Relaxed point defects in CuGa5O8 (F-43m)

Each is one defect in a periodic cell, named by the atoms that it adds and removes. Nearby atoms may have rearranged, and its site needn't be the most stable one. Unless it was free, the lattice is the bulk crystal's, which may come from another functional.

One interstitial Mg atom (Cu8Ga40MgO64), relaxed in r2SCAN with the lattice free:
113
Lattice="8.3296 8.3545 -0.0202 8.3355 -0.0261 8.3492 -16.6079 -16.7198 -16.7092" pbc="T T T"
Ga -11.362 -13.531 -13.631
Ga -7.228 -9.403 -13.641
O -11.481 -13.489 -11.571
O -7.3 -9.327 -11.616
Ga -5.192 -5.286 -11.561
O -9.449 -11.416 -11.478
Ga -7.211 -7.298 -11.508
O -5.239 -7.25 -11.477
Ga -10.344 -14.636 -10.491
Ga -6.191 -10.435 -10.489
Ga -9.162 -11.504 -9.604
O -9.3 -9.587 -9.598
O -7.148 -7.209 -9.554
O -5.271 -5.394 -9.626
Ga -7.143 -13.669 -9.494
Ga -5.201 -7.33 -9.517
O -9.175 -13.618 -9.439
O -7.198 -11.612 -9.422
Ga -3.03 -9.427 -9.414
O -5.097 -9.321 -9.355
O -3.151 -7.357 -9.352
O -2.865 -3.099 -9.443
Cu -8.243 -16.658 -8.402
Cu -4.222 -12.521 -8.368
O -0.727 -3.468 -7.681
Ga -2.677 -3.284 -7.555
O -7.217 -13.578 -7.431
O -3.168 -9.308 -7.401
O -5.106 -7.336 -7.416
Ga -7.204 -11.455 -7.329
O -7.187 -9.493 -7.253
Ga -5.238 -9.389 -7.293
Ga -3.087 -7.239 -7.322
Ga -0.836 -5.374 -7.339
O -5.277 -11.343 -7.207
O -1.143 -7.239 -7.232
O -2.907 -5.187 -7.232
Ga -6.18 -14.635 -6.276
Ga -2.066 -10.438 -6.292
O -3.014 -7.133 -5.392
O -1.073 -5.342 -5.377
O 1.156 -3.02 -5.389
O 3.005 -1.119 -5.372
Ga -1.056 -7.288 -5.26
Ga 3.109 -3.067 -5.27
Ga 1.039 -1.069 -5.323
O -5.095 -13.496 -5.175
O -3.17 -11.555 -5.188
O -0.936 -9.329 -5.197
O 1.011 -7.39 -5.198
Ga -3.019 -5.204 -5.202
Cu -4.037 -8.423 -4.176
Cu 0.008 -4.129 -4.13
O 0.975 -0.969 -3.25
O -0.938 -7.397 -3.249
O -3.157 -5.177 -3.187
O 3.23 -3.211 -3.227
Ga 1.108 1.061 -3.168
Ga 3.129 3.079 -3.163
O -2.954 -9.584 -3.056
Ga -1.043 -9.459 -3.144
O 1.196 -5.369 -3.081
Ga 5.266 -3.124 -3.105
O 3.052 1.136 -3.117
O -1.16 -2.98 -3.017
Ga -2.037 -6.274 -2.108
Ga 2.098 -2.063 -2.13
O 1.195 1.139 -1.229
Ga 3.146 1.054 -1.168
O 3.059 3.01 -1.225
Ga 1.063 -5.29 -1.138
Ga -1.049 -3.072 -1.082
Mg 5.319 -0.996 -1.084
O -0.937 -5.128 -1.001
O 0.989 -3.199 -0.998
O 3.152 -0.961 -1.014
O 5.153 1.083 -1.034
Cu 3.574 -4.156 -0.067
Cu 8.14 0.026 -0.049
O 0.998 -5.131 0.933
O 4.985 -0.657 0.947
O 3.132 1.074 0.934
Ga 3.056 -0.941 1.022
Ga 5.202 1.219 0.992
Ga 7.28 3.157 1.043
O 7.357 5.2 0.952
Ga 9.381 5.298 1.036
O 7.193 1.226 1.138
O 5.325 3.121 1.122
O 9.462 7.238 1.121
O 3.031 -2.936 1.191
Ga 2.094 -6.261 2.065
Ga 5.819 -1.652 2.423
O 5.315 1.252 3.001
O 7.19 3.084 2.991
O 9.467 5.36 2.977
O 11.323 7.223 2.991
O 9.316 0.975 3.138
Ga 7.276 1.145 3.088
O 3.2 -5.166 3.168
Ga 11.386 5.253 3.155
O 7.356 -0.872 3.251
O 5 -3.277 3.447
Cu 4.334 -0.113 4.014
Cu 8.421 4.143 4.164
O 7.364 0.986 5.12
O 11.477 5.143 5.171
Ga 7.277 -1.054 5.261
O 9.526 2.975 5.266
Ga 13.538 5.221 5.318
O 13.638 7.212 5.352
O 13.656 5.335 7.222
O 15.52 7.21 7.184
